Relaxed structures from a DFT study of an O vacancy near the interface of Al2O3 on 4H-SiC(0001)

They can include metastable forms and reference structures, such as a clean host or a free molecule. Learned potentials proposed many of the starting structures, and made any amorphous part.

A periodic cell (Al100C150H8O161Si150), relaxed in HSE06:
569
Lattice="10.6706 11.0892 0 -11.5242 11.0892 0 0.2194 0.2714 24.2736" pbc="T T T"
C -3.359 11.878 0.128
C 7.74 11.879 0.124
C -0.782 3.079 0.233
C -3.794 3.739 0.214
C -4.622 6.648 0.225
C 0.427 8.203 0.21
C -5.523 9.619 0.186
C 5.575 9.62 0.187
C -1.208 14.165 0.227
C -4.222 14.828 0.218
C -7.253 15.519 0.182
C 3.846 15.521 0.181
C -5.051 17.737 0.232
C 0.001 19.294 0.203
C 0.049 0.087 0.285
C -7.677 7.511 0.28
C 3.42 7.511 0.287
C -2.43 8.905 0.256
C -8.519 10.473 0.275
C 2.579 10.474 0.275
C -0.38 11.173 0.289
C -6.362 12.601 0.322
C 4.738 12.601 0.322
C -2.856 19.996 0.256
C 2.204 2.33 0.374
C 1.281 5.233 0.379
C -1.646 5.972 0.431
C 1.779 13.42 0.372
C 0.855 16.318 0.368
C -2.074 17.062 0.432
Si -2.501 2.514 0.796
Si -6.368 6.185 0.77
Si 4.728 6.184 0.776
Si -4.214 8.394 0.795
Si 6.884 8.394 0.797
Si -5.051 11.347 0.808
Si 6.049 11.347 0.809
Si -2.927 13.603 0.796
Si 5.171 14.353 0.849
Si 0.449 1.835 0.889
Si -3.376 5.441 0.905
Si 1.694 7.012 0.876
Si -7.188 9.204 0.908
Si 3.911 9.205 0.91
Si -10.233 9.894 0.884
Si 0.866 9.894 0.886
Si -2.106 10.674 0.857
Si 8.992 10.675 0.857
Si 0.024 12.923 0.884
Si -5.928 14.353 0.851
Si -3.803 16.531 0.909
Si 1.266 18.099 0.866
Si 2.626 4.049 1.007
Si -1.192 7.694 0.991
Si -8.045 12.155 0.989
Si 3.054 12.156 0.988
Si 2.2 15.138 1.004
Si -1.619 18.785 0.989
Si -0.4 4.736 1.065
Si -0.827 15.824 1.056
C -2.506 2.518 2.728
C -6.37 6.222 2.707
C 4.728 6.221 2.712
C -4.199 8.434 2.714
C 6.899 8.435 2.717
C -5.065 11.383 2.725
C 6.036 11.382 2.728
C -2.932 13.608 2.725
C 0.484 1.801 2.784
C -3.373 5.466 2.789
C 1.743 6.966 2.78
C -1.222 7.703 2.844
C -7.217 9.203 2.78
C 3.883 9.203 2.783
C -10.192 9.923 2.776
C 0.908 9.922 2.778
C -2.081 10.664 2.754
C 9.017 10.665 2.756
C -8.061 12.145 2.832
C 3.039 12.144 2.832
C 0.058 12.89 2.778
C -5.931 14.355 2.755
C 5.169 14.356 2.753
C 2.184 15.111 2.849
C -3.8 16.557 2.793
C 1.314 18.054 2.773
C -1.65 18.794 2.844
C 2.61 4.022 2.853
C -0.387 4.739 2.893
C -0.813 15.827 2.886
Si -1.236 1.3 3.397
Si -2.109 4.231 3.436
Si -5.087 4.994 3.388
Si 3.039 5.757 3.42
Si -2.943 7.199 3.403
Si -5.922 7.946 3.357
Si 5.179 7.945 3.361
Si -8.921 8.689 3.41
Si 2.181 8.689 3.415
Si -0.804 9.438 3.416
Si -3.788 10.16 3.372
Si 7.311 10.159 3.379
Si -6.762 10.909 3.415
Si 4.339 10.908 3.417
Si -9.775 11.644 3.425
Si 1.323 11.644 3.419
Si -1.661 12.389 3.391
Si -4.639 13.116 3.364
Si 6.459 13.114 3.368
Si -7.619 13.874 3.442
Si 3.48 13.876 3.436
Si -2.535 15.321 3.432
Si -5.515 16.082 3.393
Si 2.611 16.847 3.414
Si -3.371 18.291 3.408
Si -1.231 20.529 3.421
Si 0.903 3.508 3.467
Si 0.055 6.476 3.465
Si 0.477 14.598 3.46
Si -0.374 17.565 3.461
C -1.234 1.302 5.296
C 0.906 3.509 5.341
C -2.097 4.246 5.322
C -5.083 4.998 5.286
C 3.039 5.744 5.311
C 0.054 6.473 5.339
C -2.942 7.208 5.292
C 5.173 7.948 5.271
C -5.929 7.951 5.266
C -8.919 8.687 5.301
C 2.185 8.688 5.307
C -0.802 9.439 5.302
C -3.791 10.165 5.269
C 7.307 10.163 5.28
C -6.777 10.908 5.299
C 4.324 10.907 5.302
C -9.768 11.644 5.314
C 1.329 11.645 5.306
C -1.658 12.391 5.29
C -4.646 13.123 5.268
C 6.451 13.12 5.276
C -7.628 13.865 5.325
C 3.472 13.868 5.318
C 0.481 14.599 5.334
C -2.522 15.335 5.316
C -5.51 16.084 5.291
C 2.61 16.833 5.305
C -0.376 17.561 5.334
C -3.371 18.3 5.3
C -1.228 20.53 5.31
Si 0.474 1.782 5.941
Si 2.616 4.016 5.942
Si -0.383 4.744 5.947
Si -3.375 5.488 5.923
Si -6.354 6.233 5.917
Si 4.747 6.231 5.927
Si 1.761 6.966 5.949
Si -1.235 7.711 5.924
Si -4.221 8.443 5.897
Si 6.874 8.443 5.919
Si -7.212 9.183 5.917
Si 3.897 9.18 5.923
Si 0.906 9.919 5.929
Si -2.089 10.666 5.91
Si 9.009 10.666 5.924
Si -5.068 11.401 5.902
Si 6.031 11.395 5.915
Si -8.057 12.135 5.94
Si 3.04 12.139 5.924
Si 0.049 12.874 5.934
Si -2.948 13.613 5.921
Si 8.148 13.612 5.93
Si -5.916 14.357 5.925
Si 5.183 14.362 5.92
Si 2.19 15.103 5.935
Si -0.81 15.832 5.942
Si -3.801 16.576 5.922
Si 1.329 18.055 5.942
Si -1.663 18.801 5.929
Si 0.48 21.009 5.942
C 0.478 1.78 7.819
C 2.614 4.018 7.822
C -0.384 4.746 7.829
C -3.368 5.5 7.809
C 4.748 6.231 7.815
C 1.758 6.961 7.834
C -1.234 7.716 7.802
C -4.223 8.446 7.775
C 6.87 8.445 7.807
C -7.221 9.187 7.809
C 3.891 9.183 7.818
C 0.909 9.914 7.812
C -2.09 10.668 7.794
C 9.008 10.668 7.81
C -5.075 11.399 7.779
C 6.022 11.394 7.8
C -8.057 12.139 7.828
C 3.039 12.141 7.806
C 0.054 12.874 7.816
C -2.951 13.615 7.807
C 8.143 13.618 7.819
C -5.912 14.359 7.814
C 5.187 14.368 7.808
C 2.19 15.099 7.819
C -0.808 15.831 7.824
C -3.79 16.583 7.801
C 4.315 17.323 7.806
C 1.326 18.046 7.822
C -1.663 18.804 7.806
C 0.486 21 7.831
Si 2.189 2.292 8.445
Si -0.813 3.009 8.435
Si -1.662 5.998 8.444
Si -4.65 6.732 8.43
Si 0.472 8.19 8.45
Si -2.522 8.943 8.416
Si 8.575 8.941 8.44
Si -5.503 9.677 8.401
Si 2.611 10.421 8.448
Si -0.374 11.142 8.425
Si -3.386 11.888 8.429
Si 7.716 11.889 8.443
Si -6.339 12.626 8.449
Si 4.752 12.638 8.421
Si 1.766 13.373 8.441
Si -1.243 14.099 8.434
Si -4.208 14.873 8.45
Si -7.195 15.59 8.442
Si 3.9 15.594 8.437
Si -2.087 17.082 8.44
Si 3.028 18.549 8.444
Si -0.798 22.226 8.448
Si 1.324 5.235 8.468
Si 3.466 7.459 8.458
Si 5.598 9.673 8.46
Si -8.49 10.426 8.492
Si 6.886 14.879 8.462
Si 0.902 16.321 8.456
Si -5.065 17.805 8.453
Si 0.043 19.273 8.457
C 2.189 2.312 10.324
C -0.825 2.997 10.31
C -1.655 6.022 10.319
C -4.656 6.745 10.32
C 0.472 8.185 10.346
C 8.567 8.948 10.317
C -2.531 8.953 10.306
C -5.514 9.658 10.26
C -0.368 11.13 10.307
C -3.395 11.883 10.316
C 7.697 11.888 10.34
C -6.328 12.634 10.333
C 4.753 12.653 10.293
C -1.254 14.086 10.315
C -7.19 15.582 10.333
C 3.904 15.589 10.334
C -2.071 17.095 10.31
C -5.058 17.8 10.336
C 3.01 18.541 10.333
C 0.046 19.252 10.349
C -0.79 22.209 10.336
C 1.31 5.227 10.378
C 3.454 7.457 10.356
C 5.588 9.673 10.369
C -8.488 10.442 10.432
C 2.608 10.435 10.35
C 1.773 13.377 10.351
C -4.191 14.896 10.358
C 6.898 14.914 10.388
C 0.904 16.298 10.358
Si 0.489 1.776 10.89
Si 2.623 4.026 10.948
Si -0.435 4.733 10.945
Si 4.764 6.226 10.941
Si -4.242 8.465 10.898
Si -7.197 9.169 10.936
Si 0.905 9.902 10.948
Si -2.096 10.682 10.884
Si 9.003 10.663 10.915
Si 3.064 12.163 10.946
Si 0.047 12.864 10.892
Si -2.972 13.6 10.898
Si 8.141 13.61 10.902
Si -5.883 14.361 10.916
Si 5.198 14.367 10.924
Si 2.201 15.098 10.942
Si -0.833 15.826 10.933
Si 4.315 17.33 10.929
Si -3.343 5.598 11.018
Si 1.744 6.944 10.969
Si -1.248 7.741 10.954
Si 6.869 8.428 10.992
Si 3.879 9.183 10.957
Si -5.099 11.351 11.029
Si 5.986 11.404 10.976
Si -8.038 12.221 11.019
Si -3.738 16.634 11.029
Si 1.318 18.014 10.967
Si -1.681 18.813 10.957
Si 0.474 20.955 11
H 0.522 1.742 12.364
H 4.743 6.207 12.431
H 0.066 12.81 12.368
H 4.307 17.304 12.418
O -0.638 4.651 12.523
O 9.077 10.713 12.547
O -2.034 10.756 12.523
O -0.92 15.776 12.519
O 2.797 4.125 12.617
O -3.273 5.942 12.611
O 1.807 6.93 12.628
O -1.405 7.955 12.608
O 6.884 8.28 12.589
O -4.29 8.561 12.602
O -6.991 9.127 12.558
O 3.766 9.297 12.605
O 0.876 9.723 12.595
O 5.784 11.497 12.618
O 3.209 12.251 12.621
O -7.978 12.571 12.594
O -3.092 13.536 12.563
O 8.053 13.531 12.567
O -5.829 14.334 12.586
O 5.196 14.269 12.596
O 2.363 15.088 12.625
O 1.391 17.933 12.628
O -1.823 18.96 12.611
O 0.394 20.664 12.637
O -3.523 16.786 12.664
Al -5.506 9.905 13.118
Al -3.012 7.492 13.544
Al 4.261 10.866 13.491
Al -7.441 14.024 13.5
Al 3.609 13.961 13.544
Al -3.445 18.516 13.554
Al -1.674 3.921 13.717
Al 2.008 8.513 13.663
Al -0.966 9.487 13.678
Al -1.987 12.182 13.715
Al 6.501 13.375 13.703
Al -2.122 15.26 13.675
Al -1.363 20.43 13.719
Al 9.197 12.026 13.79
Al -4.597 13.593 13.825
Al 1.385 19.406 13.8
Al 2.575 5.42 13.937
Al 2.121 16.421 13.956
O -1.212 13.736 14.141
O -0.683 2.499 14.162
O 10.549 11.013 14.412
O -0.666 11.15 14.416
O -3.338 3.739 14.549
O -3.624 12.109 14.539
O -2.473 8.969 14.597
O -8.537 9.832 14.571
O 2.718 10.133 14.599
O 7.573 12.08 14.61
O 4.696 12.954 14.613
O -6.27 13.158 14.639
O -3.717 14.914 14.625
O -2.882 20.009 14.617
O 3.954 4.407 14.726
O 2.871 7.086 14.719
O 3.515 15.416 14.737
O 0.455 8.826 14.764
Al -9.916 11.002 14.842
O 2.388 18.051 14.759
O -0.122 19.56 14.831
O -5.683 10.147 14.927
Al 1.058 11.008 14.865
O 1.572 12.719 14.884
O 1.293 4.506 14.964
O -9.439 12.697 14.992
O 0.836 15.584 14.984
Al 0.777 2.745 15.111
O -1.298 5.103 15.066
O 5.167 10.429 15.134
Al 0.261 13.844 15.076
O -1.723 16.364 15.074
O -3.401 6.82 15.22
O -3.905 17.909 15.244
Al -3.1 5.113 15.69
Al -7.246 9.522 15.819
Al -4.406 11.163 15.774
Al 6.699 11.151 15.778
Al -3.529 16.26 15.759
Al 0.162 5.444 15.979
Al -0.254 16.56 16.009
Al 3.822 9.593 16.052
Al -2.939 8.396 16.228
Al 4.322 12.434 16.25
Al -6.821 12.533 16.163
Al -3.378 19.459 16.229
Al 4.031 15.442 16.423
Al -7.074 15.485 16.412
Al 2.827 7.151 16.477
Al 2.459 18.2 16.513
O 0.952 6.883 16.579
Al 0.373 8.618 16.595
O -10.472 10.578 16.589
O 0.576 10.656 16.625
O -0.595 13.44 16.644
O -0.097 2.347 16.672
O -6.515 7.94 16.731
O 5.82 15.43 16.737
Al -0.039 19.626 16.669
O 4.517 7.99 16.828
O 2.298 8.866 16.837
O -7.536 11.043 16.771
O -5.295 15.448 16.77
O 0.612 17.894 16.763
O -8.734 8.809 16.861
O -3.699 10.034 16.915
O 7.378 10 16.913
O -5.157 12.435 16.859
O 5.985 12.451 16.878
O 3.485 11.088 17.026
O -1.386 8.469 17.138
O 3.635 13.828 17.139
O -7.479 13.868 17.143
O -1.836 19.476 17.181
O -2.202 5.056 17.314
O 3.243 5.526 17.265
O -2.631 16.148 17.343
O 2.869 16.577 17.287
Al 0.304 0.86 17.531
O 0.364 4.685 17.636
Al -0.191 12.008 17.574
O -0.088 15.735 17.646
O -3.792 7.447 17.692
Al -9.042 10.414 17.722
Al -4.694 14.001 17.687
Al 6.442 14.012 17.684
O -4.248 18.518 17.721
Al -1.038 3.542 17.758
Al 1.928 10.426 17.849
Al -1.5 14.629 17.76
O -3.011 13.683 18.081
O 8.124 13.686 18.062
Al -5.465 7.765 18.156
Al 5.616 7.764 18.206
O -9.585 12.133 18.281
Al 1.887 5.151 18.426
Al -2.453 6.466 18.351
O 1.425 12.167 18.375
Al 1.436 16.275 18.392
Al -2.879 17.574 18.373
O 0.582 9.051 18.627
O -1.429 11.203 18.564
O 9.722 11.213 18.552
Al -8.235 13.207 18.596
Al 2.845 13.197 18.584
O 0.147 20.085 18.616
Al -3.976 10.295 18.689
Al 7.123 10.29 18.692
O -5.548 9.453 18.869
O 5.546 9.463 18.899
Al -1.199 9.075 18.978
Al -1.613 20.129 18.997
O 2.365 3.535 19.22
O -0.909 13.689 19.249
O 1.939 14.637 19.198
O -0.477 2.639 19.273
O -8.369 9.973 19.266
O 2.705 9.97 19.34
O -1.282 7.237 19.412
Al -2.379 12.527 19.406
Al 8.749 12.527 19.386
O -5.368 14.529 19.36
O 5.751 14.539 19.35
O 5.347 6.442 19.517
O -5.731 6.454 19.493
O 6.964 11.887 19.535
O -6.914 12.248 19.455
O 4.175 12.267 19.486
O -1.709 18.311 19.453
O -2.906 9.296 19.621
O 8.204 9.3 19.623
O -4.162 11.884 19.552
O 1.694 6.418 19.685
Al -6.777 10.432 19.673
Al 4.308 10.457 19.675
O 1.283 17.514 19.691
O -2.965 5.512 19.762
Al 1.777 8.415 19.845
O -3.402 16.6 19.775
Al 1.372 19.511 19.808
Al -4.62 5.11 19.937
Al -5.055 16.19 19.944
Al 0.994 2.851 20.15
Al 0.575 13.931 20.115
Al -5.606 13.116 20.452
Al 5.487 13.141 20.456
O -7.708 8.138 20.605
O 3.362 8.106 20.631
Al -1.67 6.293 20.92
Al -2.102 17.368 20.943
Al -6.666 6.886 21.035
O -0.892 9.691 20.97
O -10.005 12.447 21.026
O 1.085 12.459 21.049
O -1.31 20.765 20.979
Al 4.424 6.876 21.062
O 0.681 4.188 21.221
O -1.919 12.23 21.208
O 9.189 12.219 21.199
O 0.246 15.268 21.198
Al 1.508 5.816 21.439
Al -2.584 9.184 21.418
Al 8.514 9.18 21.425
O -6.589 10.32 21.436
O 4.504 10.309 21.439
Al 1.079 16.897 21.426
O 1.366 9.099 21.527
Al -0.374 11.348 21.499
Al 10.728 11.337 21.495
O 0.952 20.187 21.502
O 3.42 5.459 21.612
O -7.115 13.626 21.599
O 3.991 13.646 21.607
O 3.003 16.564 21.606
O -0.075 6.848 21.731
O -2.818 7.396 21.715
O -0.5 17.927 21.746
O -3.246 18.482 21.732
O -4.652 5.14 21.775
O -4.326 13.418 21.793
O 6.778 13.422 21.787
O -5.086 16.223 21.785
O -5.373 7.865 21.851
O 5.721 7.862 21.858
O -1.854 4.7 22.019
Al -8.07 9.324 22.048
O -3.84 10.349 21.975
O 7.257 10.349 21.972
O -2.282 15.777 22.024
Al 3.023 9.325 22.052
Al -8.551 12.523 22.136
Al 2.553 12.533 22.134
Al -3.274 12.022 22.389
Al 7.828 12.022 22.378
Al -3.441 3.953 22.52
Al -0.013 8.532 22.53
Al -5.355 9.582 22.496
Al 5.742 9.582 22.496
Al -3.873 15.038 22.525
Al -0.431 19.618 22.514
Al -4.216 6.777 22.569
Al -7.582 15.143 22.624
Al 3.515 15.158 22.623
Al -4.646 17.863 22.578
Al -0.684 15.306 22.744
Al -0.265 4.234 22.756
O -8.335 10.958 23.048
O 2.762 10.965 23.048
O -7.561 8.064 23.145
O -1.744 9.142 23.133
O -11.123 11.459 23.145
O -2.168 20.243 23.135
O 2.608 2.811 23.191
O 1.222 5.277 23.24
O 3.532 8.059 23.151
O -0.041 11.435 23.15
O 2.186 13.905 23.192
O 0.805 16.346 23.229
H -6.169 12.867 23.501
H 4.931 12.867 23.502
H -1.375 6.292 23.617
H -1.803 17.381 23.617
